Relaxed structures from a DFT study of these cases:
- tricarbonyl(trimethylenemethane)ruthenium adsorbed on a full inhibitor layer of benzoic acid (bound by PhCOOH + OH* → C7H5O2* + H2O; 0.7 per nm²) on methylated amorphous SiO2 (a model of SiOCH), with 2.8 Si-CH3 and 1.4 OH per nm²
- the reaction Ru(tmm)(CO)3 → Ru(tmm)(CO)2* + CO (Ru(tmm)(CO)3 = tricarbonyl(trimethylenemethane)ruthenium) at a full inhibitor layer of benzoic acid (bound by PhCOOH + OH* → C7H5O2* + H2O; 0.7 per nm²) on methylated amorphous SiO2 (a model of SiOCH), with 2.8 Si-CH3 and 1.4 OH per nm²
- the reaction O-H* + Ru(tmm)(CO)3 → O-Ru(CO)3(tmm·H)* (Ru(tmm)(CO)3 = tricarbonyl(trimethylenemethane)ruthenium) at a full inhibitor layer of benzoic acid (bound by PhCOOH + OH* → C7H5O2* + H2O; 0.7 per nm²) on methylated amorphous SiO2 (a model of SiOCH), with 2.8 Si-CH3 and 1.4 OH per nm²
- the reaction [C7H5O2]* + Ru(tmm)(CO)3 → [C7H5O2]Ru(tmm)(CO)2* + CO (Ru(tmm)(CO)3 = tricarbonyl(trimethylenemethane)ruthenium) at a full inhibitor layer of benzoic acid (bound by PhCOOH + OH* → C7H5O2* + H2O; 0.7 per nm²) on methylated amorphous SiO2 (a model of SiOCH), with 2.8 Si-CH3 and 1.4 OH per nm²

They can include metastable forms and reference structures, such as a clean host or a free molecule. Learned potentials proposed many of the starting structures, and made any amorphous part.

A slab (C18H30O60RuSi29), relaxed in r2SCAN+rVV10 with the first 34 atoms held:
138
Lattice="12.0481 0 0 -0.1842 12.0409 0 0 0 32.5" pbc="T T F"
H 6.495 8.504 6
H 1.397 2.37 6.221
H 5.891 4.253 6.189
H 11.44 11.547 6.236
O 0.269 11.591 6.618
O 0.771 2.226 6.933
O 8.161 3.645 7.092
H 10.633 4.226 7.212
Si 6.606 3.958 7.436
Si 6.571 8.685 7.449
Si 0.771 0.764 7.654
O 7.192 10.182 7.744
H 2.94 4.14 7.884
Si 9.444 3.98 8.027
O 5.941 2.668 8.148
O 7.549 7.546 8.092
O 5.076 8.57 8.086
O 2.237 0.405 8.21
O 6.488 5.182 8.481
O 9.145 0.083 8.704
O 11.695 0.874 8.784
O 9.067 5.368 8.81
O 3.884 10.753 8.875
O 9.703 2.679 8.951
Si 7.654 6.183 8.968
Si 7.948 10.878 9.001
Si 3.326 0.06 9.347
Si 10.2 1.178 9.301
Si 4.285 9.267 9.312
O 8.806 9.659 9.647
O 2.968 8.441 9.835
O 6.863 11.426 10.101
O 5.329 9.28 10.562
O 2.308 11.819 10.685
Si 3.017 4.299 9.332
O 3.004 5.893 9.473
O 4.47 1.165 9.66
Si 5.367 2.513 9.671
O 4.389 3.749 9.989
O 1.808 3.594 10.152
O 7.306 6.457 10.517
Si 2.844 7.026 10.585
O 6.526 2.608 10.825
O 10.333 1.098 10.902
Si 9.204 9.473 11.21
O 1.406 6.795 11.303
O 11.727 3.282 11.539
O 10.687 10.016 11.468
O 4.132 7.033 11.584
Si 1.301 3.322 11.669
O 9.018 7.96 11.717
Si 7.103 11.468 11.714
O 9.028 3.17 11.849
Si 10.459 2.36 11.906
Si 4.966 8.402 11.917
Si 7.582 2.403 12.044
Si 7.672 7.085 11.954
Si 2.01 0.295 12.135
O 7.963 0.841 12.068
O 8.182 10.348 12.093
O 1.957 1.93 12.218
O 0.319 11.828 12.34
O 6.406 7.964 12.51
O 1.695 4.577 12.647
O 5.873 11.283 12.743
Si 1.165 6.125 12.77
Si 11.438 10.595 12.772
O 3.975 9.258 12.859
O 7.989 5.963 13.045
O 0.272 9.353 13.296
O 2.749 11.628 13.262
O 10.735 1.842 13.399
O 11.713 6.12 13.387
O 7.096 2.727 13.558
H 9.218 3.921 13.782
O 1.941 7.179 13.751
O 10.382 11.239 13.85
Si 3.365 10.288 13.957
Si 10.32 0.696 14.447
Si 1.143 8.484 14.358
Si 5.996 11.216 14.408
H 7.166 9.109 14.463
Si 8.492 5.807 14.593
O 9.139 4.302 14.665
H 8.314 10.393 14.811
O 8.83 1.038 14.926
Si 7.4 1.86 14.945
O 9.711 6.846 14.921
O 2.271 9.512 14.878
O 4.555 10.701 14.941
O 6.287 0.685 14.967
Si 11.295 6.501 14.96
C 7.295 10.057 14.985
O 0.071 7.867 15.399
H 6.223 5.55 15.484
O 11.44 0.895 15.649
H 6.854 7.182 15.725
H 11.404 4.193 15.809
C 7.11 6.121 15.757
H 1.561 1.817 16.066
C 11.789 5.163 16.12
H 7.174 9.88 16.054
H 0.831 5.112 16.18
C 7.205 2.797 16.507
H 6.318 3.43 16.482
C 1.933 0.982 16.645
C 11.522 12.014 16.591
H 3.946 1.708 16.724
H 8.067 3.415 16.739
H 7.387 5.885 16.785
C 3.264 0.921 17.02
O 10.624 11.276 16.977
C 0.873 11.994 17.018
H 11.413 5.382 17.122
H 7.068 2.069 17.312
H 7.703 11.868 17.428
C 1.351 10.9 17.744
C 3.548 11.877 17.755
H 0.677 10.089 17.982
H 4.596 11.828 18.032
O 9.41 7.525 18.096
C 2.686 10.846 18.112
H 6.91 10.396 18.212
C 9.566 8.642 18.337
C 7.662 11.174 18.261
H 3.056 9.993 18.666
H 9.462 1.217 18.785
Ru 9.728 10.449 18.849
C 8.137 11.577 19.54
C 9.391 0.474 19.573
C 11.212 10.187 19.962
H 7.579 9.668 20.432
H 9.829 0.74 20.526
C 8.305 10.471 20.458
O -0.018 10.014 20.756
H 8.734 10.672 21.433
O 3.906 0.456 23.298
C 4.163 0.691 24.369

A slab (C17H30O59RuSi29), relaxed in r2SCAN+rVV10 with the first 34 atoms held:
136
Lattice="12.0481 0 0 -0.1842 12.0409 0 0 0 32.5" pbc="T T F"
H 6.495 8.504 6
H 1.397 2.37 6.221
H 5.891 4.253 6.189
H 11.44 11.547 6.236
O 0.269 11.591 6.618
O 0.771 2.226 6.933
O 8.161 3.645 7.092
H 10.633 4.226 7.212
Si 6.606 3.958 7.436
Si 6.571 8.685 7.449
Si 0.771 0.764 7.654
O 7.192 10.182 7.744
H 2.94 4.14 7.884
Si 9.444 3.98 8.027
O 5.941 2.668 8.148
O 7.549 7.546 8.092
O 5.076 8.57 8.086
O 2.237 0.405 8.21
O 6.488 5.182 8.481
O 9.145 0.083 8.704
O 11.695 0.874 8.784
O 9.067 5.368 8.81
O 3.884 10.753 8.875
O 9.703 2.679 8.951
Si 7.654 6.183 8.968
Si 7.948 10.878 9.001
Si 3.326 0.06 9.347
Si 10.2 1.178 9.301
Si 4.285 9.267 9.312
O 8.806 9.659 9.647
O 2.968 8.441 9.835
O 6.863 11.426 10.101
O 5.329 9.28 10.562
O 2.308 11.819 10.685
Si 3.018 4.299 9.332
O 3.005 5.893 9.473
O 4.47 1.165 9.66
Si 5.367 2.513 9.671
O 4.389 3.749 9.989
O 1.808 3.594 10.153
O 7.306 6.456 10.517
Si 2.845 7.025 10.585
O 6.527 2.608 10.825
O 10.333 1.098 10.902
Si 9.203 9.472 11.21
O 1.406 6.795 11.302
O 11.727 3.281 11.54
O 10.687 10.016 11.468
O 4.132 7.033 11.585
Si 1.301 3.322 11.669
O 9.018 7.96 11.717
Si 7.102 11.468 11.714
Si 10.459 2.36 11.907
O 9.029 3.17 11.85
Si 4.966 8.402 11.917
Si 7.582 2.403 12.044
Si 7.672 7.085 11.954
Si 2.009 0.295 12.135
O 7.963 0.841 12.068
O 8.181 10.347 12.092
O 1.957 1.93 12.218
O 0.319 11.828 12.341
O 6.407 7.963 12.51
O 1.696 4.577 12.647
O 5.872 11.284 12.742
Si 1.165 6.125 12.77
Si 11.437 10.594 12.772
O 3.976 9.257 12.861
O 7.989 5.963 13.045
O 0.269 9.353 13.299
O 2.748 11.627 13.263
O 10.736 1.841 13.4
O 11.713 6.12 13.387
O 7.095 2.728 13.557
O 1.941 7.18 13.75
H 9.214 3.92 13.782
O 10.379 11.239 13.848
Si 3.365 10.288 13.958
Si 10.319 0.695 14.447
Si 1.142 8.484 14.359
Si 5.995 11.217 14.408
H 7.159 9.108 14.458
Si 8.492 5.807 14.594
O 9.138 4.302 14.666
H 8.312 10.39 14.796
O 8.829 1.041 14.926
Si 7.398 1.861 14.944
O 9.712 6.844 14.923
O 2.271 9.512 14.879
O 4.554 10.703 14.942
O 6.286 0.685 14.965
Si 11.296 6.499 14.96
C 7.294 10.056 14.979
O 0.073 7.865 15.4
H 6.218 5.562 15.478
O 11.438 0.887 15.65
H 6.864 7.187 15.734
H 11.406 4.189 15.797
C 7.111 6.123 15.758
H 7.183 9.881 16.049
H 1.563 1.793 16.092
C 11.79 5.158 16.115
H 0.832 5.108 16.178
C 7.198 2.8 16.505
H 6.309 3.43 16.476
C 11.504 12.005 16.596
C 1.922 0.955 16.675
H 8.058 3.422 16.738
H 3.939 1.669 16.781
H 7.383 5.876 16.784
O 10.597 11.275 16.975
C 0.851 11.973 17.035
C 3.248 0.885 17.067
H 11.411 5.369 17.118
H 7.061 2.073 17.31
H 7.679 11.886 17.393
C 1.313 10.875 17.766
C 3.515 11.838 17.807
H 0.63 10.068 17.995
O 9.36 7.533 18.1
H 4.558 11.784 18.101
H 6.866 10.423 18.171
C 2.642 10.812 18.151
C 7.623 11.195 18.227
C 9.515 8.651 18.335
H 2.999 9.956 18.71
H 9.431 1.231 18.766
Ru 9.677 10.46 18.841
C 8.086 11.599 19.511
C 9.345 0.49 19.554
C 11.148 10.197 19.972
H 7.504 9.697 20.401
C 8.235 10.496 20.435
H 9.773 0.755 20.512
O -0.09 10.026 20.774
H 8.652 10.698 21.415
